Relaxed crystal structures

GaAl3 (Pm-3m), relaxed in r2SCAN:
{"group": "Pm-3m", "cell": {"a": 4.008}, "sites": [["Ga", "1a", 0, 0, 0], ["Al", "3c", 0, 0.5, 0.5]]}

Zn3Ga (Pm-3m), relaxed in r2SCAN:
{"group": "Pm-3m", "cell": {"a": 3.922}, "sites": [["Zn", "3c", 0, 0.5, 0.5], ["Ga", "1a", 0, 0, 0]]}

La3Ga (Pm-3m), relaxed in r2SCAN:
{"group": "Pm-3m", "cell": {"a": 4.933}, "sites": [["La", "3c", 0, 0.5, 0.5], ["Ga", "1a", 0, 0, 0]]}
